Relaxed crystal structures

Ir4Si3 (I4/mmm), relaxed in r2SCAN:
{"group": "I4/mmm", "cell": {"a": 2.952, "c": 21.569}, "sites": [["Ir", "4e", 0, 0, 0.3013], ["Ir", "4e", 0, 0, 0.4338], ["Si", "2a", 0, 0, 0], ["Si", "4e", 0, 0, 0.1433]]}

Ir4Si3 (Pnma), relaxed in r2SCAN:
{"group": "Pnma", "cell": {"a": 11.702, "b": 3.507, "c": 9.969}, "sites": [["Ir", "4c", 0.0236, 0.25, 0.1291], ["Ir", "4c", 0.2694, 0.25, 0.5742], ["Ir", "4c", 0.0721, 0.25, 0.4137], ["Ir", "4c", 0.2881, 0.25, 0.3033], ["Si", "4c", 0.3788, 0.25, 0.7686], ["Si", "4c", 0.1273, 0.25, 0.9244], ["Si", "4c", 0.3711, 0.25, 0.0874]]}

Ir4Si3 (Ia-3d), relaxed in r2SCAN:
{"group": "Ia-3d", "cell": {"a": 11.56}, "sites": [["Ir", "16a", 0, 0, 0], ["Ir", "48f", -0.0037, 0, 0.25], ["Si", "48g", 0.125, 0.383, 0.867]]}

Ir4Si3 (Pnma), relaxed in r2SCAN:
{"group": "Pnma", "cell": {"a": 5.03, "b": 3.958, "c": 19.627}, "sites": [["Ir", "4c", 0.1627, 0.25, 0.0259], ["Ir", "4c", 0.4911, 0.75, 0.0889], ["Ir", "4c", 0.8303, 0.25, 0.1503], ["Ir", "4c", 0.1764, 0.75, 0.2122], ["Si", "4c", 0.6549, 0.25, 0.0344], ["Si", "4c", 0.0095, 0.75, 0.1004], ["Si", "4c", 0.4587, 0.25, 0.2244]]}

Ru4Si3 (Pnma), no spin, relaxed in r2SCAN:
{"group": "Pnma", "cell": {"a": 5.177, "b": 4.008, "c": 17.13}, "sites": [["Ru", "4c", 0.1733, 0.25, 0.0294], ["Ru", "4c", 0.4906, 0.75, 0.1067], ["Ru", "4c", 0.8414, 0.25, 0.1639], ["Ru", "4c", 0.154, 0.75, 0.2358], ["Si", "4c", 0.6505, 0.25, 0.0336], ["Si", "4c", -0.0043, 0.75, 0.1035], ["Si", "4c", 0.377, 0.25, 0.19]]}

Ir4Si3 (I-43d), relaxed in r2SCAN:
{"group": "I-43d", "cell": {"a": 7.389}, "sites": [["Ir", "16c", 0.0553, 0.0553, 0.0553], ["Si", "12a", 0.375, 0, 0.25]]}

Ir4Si3 (R-3m), relaxed in r2SCAN:
{"group": "R-3m", "cell": {"a": 3.964, "c": 88.012}, "sites": [["Ir", "6c", "2/3", "1/3", 0.0101], ["Si", "6c", "1/3", "2/3", 0.0173], ["Ir", "6c", 0, 0, 0.0294], ["Si", "6c", "2/3", "1/3", 0.0415], ["Ir", "6c", "1/3", "2/3", 0.0487], ["Ir", "6c", "2/3", "1/3", 0.0689], ["Si", "6c", "1/3", "2/3", 0.0761], ["Ir", "6c", 0, 0, 0.0882], ["Si", "6c", "2/3", "1/3", 0.1002], ["Ir", "6c", "1/3", "2/3", 0.1075], ["Ir", "6c", "2/3", "1/3", 0.1276], ["Si", "6c", "1/3", "2/3", 0.1349], ["Ir", "6c", 0, 0, 0.1478], ["Si", "6c", "2/3", "1/3", 0.1585]]}

Ir4Si3 (P-3m1), relaxed in r2SCAN:
{"group": "P-3m1", "cell": {"a": 3.935, "c": 15.397}, "sites": [["Ir", "2d", "2/3", "1/3", 0.0576], ["Si", "2d", "1/3", "2/3", 0.0995], ["Ir", "2c", 0, 0, 0.1688], ["Si", "2d", "2/3", "1/3", 0.2367], ["Ir", "2d", "1/3", "2/3", 0.2807], ["Ir", "2d", "2/3", "1/3", 0.397], ["Si", "2d", "1/3", "2/3", 0.4457]]}

Ir4Si3 (P-3m1), relaxed in r2SCAN:
{"group": "P-3m1", "cell": {"a": 3.984, "c": 28.927}, "sites": [["Ir", "2d", "2/3", "1/3", 0.0309], ["Si", "2d", "1/3", "2/3", 0.0524], ["Ir", "2c", 0, 0, 0.089], ["Si", "2d", "2/3", "1/3", 0.1251], ["Ir", "2d", "1/3", "2/3", 0.1471], ["Ir", "2d", "2/3", "1/3", 0.209], ["Si", "2d", "1/3", "2/3", 0.2296], ["Ir", "2c", 0, 0, 0.2677], ["Si", "2d", "2/3", "1/3", 0.3018], ["Ir", "2d", "1/3", "2/3", 0.3258], ["Ir", "2d", "2/3", "1/3", 0.3873], ["Si", "2d", "1/3", "2/3", 0.4075], ["Ir", "2c", 0, 0, 0.4494], ["Si", "2d", "2/3", "1/3", 0.473]]}

Ir4Si3 (R-3m), relaxed in r2SCAN:
{"group": "R-3m", "cell": {"a": 3.972, "c": 175.097}, "sites": [["Ir", "3a", 0, 0, 0], ["Si", "6c", "1/3", "2/3", 0.006], ["Ir", "6c", "2/3", "1/3", 0.0096], ["Ir", "6c", "1/3", "2/3", 0.0198], ["Si", "6c", "2/3", "1/3", 0.0234], ["Ir", "6c", 0, 0, 0.0294], ["Si", "6c", "1/3", "2/3", 0.0355], ["Ir", "6c", "2/3", "1/3", 0.0391], ["Ir", "6c", "1/3", "2/3", 0.0492], ["Si", "6c", "2/3", "1/3", 0.0529], ["Ir", "6c", 0, 0, 0.0589], ["Si", "6c", "1/3", "2/3", 0.0649], ["Ir", "6c", "2/3", "1/3", 0.0685], ["Ir", "6c", "1/3", "2/3", 0.0787], ["Si", "6c", "2/3", "1/3", 0.0823], ["Ir", "6c", 0, 0, 0.0883], ["Si", "6c", "1/3", "2/3", 0.0944], ["Ir", "6c", "2/3", "1/3", 0.098], ["Ir", "6c", "1/3", "2/3", 0.1081], ["Si", "6c", "2/3", "1/3", 0.1117], ["Ir", "6c", 0, 0, 0.1178], ["Si", "6c", "1/3", "2/3", 0.1238], ["Ir", "6c", "2/3", "1/3", 0.1274], ["Ir", "6c", "1/3", "2/3", 0.1375], ["Si", "6c", "2/3", "1/3", 0.1412], ["Ir", "6c", 0, 0, 0.1476], ["Si", "6c", "1/3", "2/3", 0.1528], ["Si", "6c", 0, 0, 0.1613], ["Ir", "3b", 0, 0, 0.5]]}
